Relaxed structures: Fd-3m LiGa(100) on Pnma BiCuS2(001)

4 cells of LiGa(100) on 3 of BiCuS2(001), with [001] along [100]; the film is strained by +0.6% and −4.9% in the plane and +2.2% along its normal. The learned potential PET-MAD placed the film on the substrate, for up to three pairs of terminations. DFT then relaxed up to 6 Å on each side of the interface, with the rest of the substrate held and the rest of the film rigid, and the same atoms of each slab alone.

The interface (24 Bi, 24 Cu, 32 Ga, 32 Li and 48 S atoms), relaxed in r2SCAN+rVV10:
160
Lattice="0 6.1787 0 -11.6752 0 0 0 0 53.76" pbc="T T F"
S -8.757 5.334 6.583
S -4.865 5.334 6.583
S -0.973 5.334 6.583
Cu -8.754 1.258 7.279
Cu -4.863 1.258 7.279
Cu -0.971 1.258 7.279
S -10.7 2.244 7.759
S -6.808 2.244 7.759
S -2.916 2.244 7.759
Bi -10.703 4.765 8.282
Bi -6.811 4.765 8.282
Bi -2.92 4.765 8.282
Bi -8.76 1.469 10.26
Bi -4.868 1.469 10.26
Bi -0.976 1.469 10.26
S -8.757 3.982 10.736
S -4.865 3.982 10.736
S -0.973 3.982 10.736
Cu -10.702 4.657 11.797
Cu -6.811 4.657 11.797
Cu -2.919 4.657 11.797
S -10.702 0.754 11.912
S -6.811 0.754 11.912
S -2.919 0.754 11.912
S -10.702 3.844 13.929
S -6.811 3.844 13.929
S -2.919 3.844 13.929
Cu -10.702 1.568 14.044
Cu -6.811 1.568 14.044
Cu -2.919 1.568 14.044
S -8.756 0.854 15.094
S -4.865 0.854 15.094
S -0.973 0.854 15.094
Bi -8.756 4.52 15.627
Bi -4.865 4.52 15.627
Bi -0.973 4.52 15.627
Bi -10.702 1.659 17.406
Bi -6.811 1.659 17.406
Bi -2.919 1.659 17.406
S -10.702 5.324 17.939
S -6.811 5.324 17.939
S -2.919 5.324 17.939
Cu -8.756 4.611 18.989
Cu -4.865 4.611 18.989
Cu -0.973 4.611 18.989
S -8.756 2.335 19.104
S -4.865 2.335 19.104
S -0.973 2.335 19.104
S -8.756 5.424 21.121
S -4.865 5.424 21.121
S -0.973 5.424 21.121
Cu -8.756 1.521 21.236
Cu -4.865 1.521 21.236
Cu -0.973 1.521 21.236
S -10.702 2.235 22.286
S -6.811 2.235 22.286
S -2.919 2.235 22.286
Bi -10.702 4.748 22.819
Bi -6.811 4.748 22.819
Bi -2.919 4.748 22.819
Bi -8.756 1.431 24.598
Bi -4.865 1.431 24.598
Bi -0.973 1.431 24.598
S -8.756 3.944 25.131
S -4.865 3.944 25.131
S -0.973 3.944 25.131
Cu -10.702 4.657 26.181
Cu -6.811 4.657 26.181
Cu -2.919 4.657 26.181
S -10.702 0.754 26.296
S -6.811 0.754 26.296
S -2.919 0.754 26.296
S -10.702 3.844 28.313
S -6.811 3.844 28.313
S -2.919 3.844 28.313
Cu -10.702 1.568 28.428
Cu -6.811 1.568 28.428
Cu -2.919 1.568 28.428
S -0.967 0.775 29.312
S -4.923 0.758 29.386
S -8.773 0.915 29.538
Bi -8.709 4.549 30.006
Bi -0.958 4.514 29.984
Bi -4.81 4.418 30.103
Bi -10.516 1.714 31.605
Bi -2.707 2.065 31.611
Bi -5.718 1.655 31.913
S -2.923 4.595 32.543
S -10.565 5.489 32.461
S -6.65 5.494 32.887
S -8.663 2.69 33.099
Li -1.029 5.915 33.388
Cu -8.812 4.926 33.923
Li -3.164 2.426 34.326
Li -7.543 1.055 34.456
S -0.543 2.01 34.707
S -5.557 2.414 34.725
Cu -3.248 5.086 34.664
Li -10.096 2.868 34.908
Cu -5.778 4.759 34.871
Ga -4.458 0.565 35.878
Ga -1.619 3.77 35.925
Ga -9.843 0.015 35.989
Li -1.7 0.459 35.967
Ga -7.929 4.154 36.096
Li -6.051 2.384 37.03
Li -11.621 2.019 37.117
Ga -8.859 2.085 37.284
Li -3.284 5.002 37.342
Ga -3.108 2.177 37.422
Ga -0.018 5.087 37.353
Ga -6.026 5.287 37.365
Li -10.252 0.428 38.822
Ga -1.563 0.549 38.869
Ga -7.461 0.582 38.885
Li -4.611 0.661 38.867
Ga -10.308 3.607 38.921
Li -1.515 3.592 38.892
Li -7.527 3.759 38.859
Ga -4.611 3.606 38.996
Li -8.899 2.076 40.516
Ga -6.027 2.102 40.547
Li -3.037 2.066 40.503
Ga -0.111 2.052 40.505
Ga -8.892 5.188 40.547
Li -6.001 5.228 40.516
Ga -3.068 5.19 40.479
Li -0.129 5.179 40.508
Ga -10.355 0.543 42.132
Ga -4.517 0.543 42.132
Ga -7.436 3.632 42.132
Ga -1.598 3.632 42.132
Li -7.439 0.543 42.153
Li -1.602 0.543 42.153
Li -10.358 3.633 42.153
Li -4.521 3.633 42.153
Ga -8.897 2.089 43.708
Ga -3.06 2.089 43.708
Ga -5.978 5.178 43.708
Ga -0.141 5.178 43.708
Li -5.975 2.085 43.762
Li -0.138 2.085 43.762
Li -8.894 5.174 43.762
Li -3.056 5.174 43.762
Li -10.351 0.542 45.335
Li -4.514 0.542 45.335
Li -7.433 3.632 45.335
Li -1.595 3.632 45.335
Ga -7.436 0.543 45.357
Ga -1.599 0.543 45.357
Ga -10.355 3.632 45.357
Ga -4.517 3.632 45.357
Ga -5.975 2.087 46.897
Ga -0.137 2.087 46.897
Ga -8.893 5.176 46.897
Ga -3.056 5.176 46.897
Li -8.898 2.082 47.36
Li -3.06 2.082 47.36
Li -5.979 5.172 47.36
Li -0.141 5.172 47.36

The strained slab of Fd-3m LiGa(100) alone (32 Ga and 32 Li atoms), relaxed in r2SCAN+rVV10:
64
Lattice="0 6.1787 0 -11.6752 0 0 0 0 25.6" pbc="T T F"
Li -7.86 0.494 6.719
Li -2.023 0.496 6.719
Li -10.779 3.589 6.717
Li -4.942 3.591 6.72
Ga -10.778 0.497 7.216
Ga -4.94 0.496 7.216
Ga -7.859 3.587 7.216
Ga -2.022 3.587 7.216
Ga -9.32 2.043 8.759
Li -6.4 2.04 8.769
Ga -3.482 2.043 8.759
Li -0.562 2.041 8.769
Li -9.32 5.13 8.771
Ga -6.401 5.132 8.761
Li -3.481 5.13 8.772
Ga -0.563 5.133 8.761
Li -10.778 0.498 10.343
Li -4.941 0.499 10.343
Li -7.86 3.585 10.343
Li -2.022 3.586 10.343
Ga -7.861 0.499 10.402
Ga -2.023 0.499 10.402
Ga -10.78 3.587 10.402
Ga -4.942 3.587 10.402
Li -9.321 2.043 11.991
Ga -6.401 2.041 11.98
Li -3.483 2.044 11.99
Ga -0.564 2.041 11.98
Ga -9.32 5.131 11.98
Li -6.402 5.133 11.989
Ga -3.483 5.131 11.98
Li -0.564 5.133 11.99
Ga -10.778 0.497 13.582
Li -7.863 0.498 13.603
Ga -4.941 0.497 13.582
Li -2.026 0.498 13.603
Li -10.782 3.587 13.603
Ga -7.86 3.587 13.582
Li -4.944 3.587 13.603
Ga -2.022 3.587 13.582
Ga -9.321 2.043 15.158
Li -6.399 2.039 15.212
Ga -3.483 2.043 15.158
Li -0.561 2.039 15.212
Li -9.318 5.128 15.212
Ga -6.402 5.133 15.158
Li -3.48 5.128 15.212
Ga -0.565 5.133 15.158
Li -10.775 0.497 16.785
Ga -7.86 0.497 16.807
Li -4.938 0.497 16.785
Ga -2.022 0.497 16.807
Ga -10.779 3.587 16.807
Li -7.856 3.586 16.785
Ga -4.941 3.587 16.807
Li -2.019 3.586 16.785
Ga -6.398 2.041 18.347
Ga -0.561 2.041 18.347
Ga -9.317 5.13 18.347
Ga -3.48 5.13 18.347
Li -9.321 2.037 18.81
Li -3.484 2.037 18.81
Li -6.403 5.126 18.81
Li -0.565 5.126 18.81
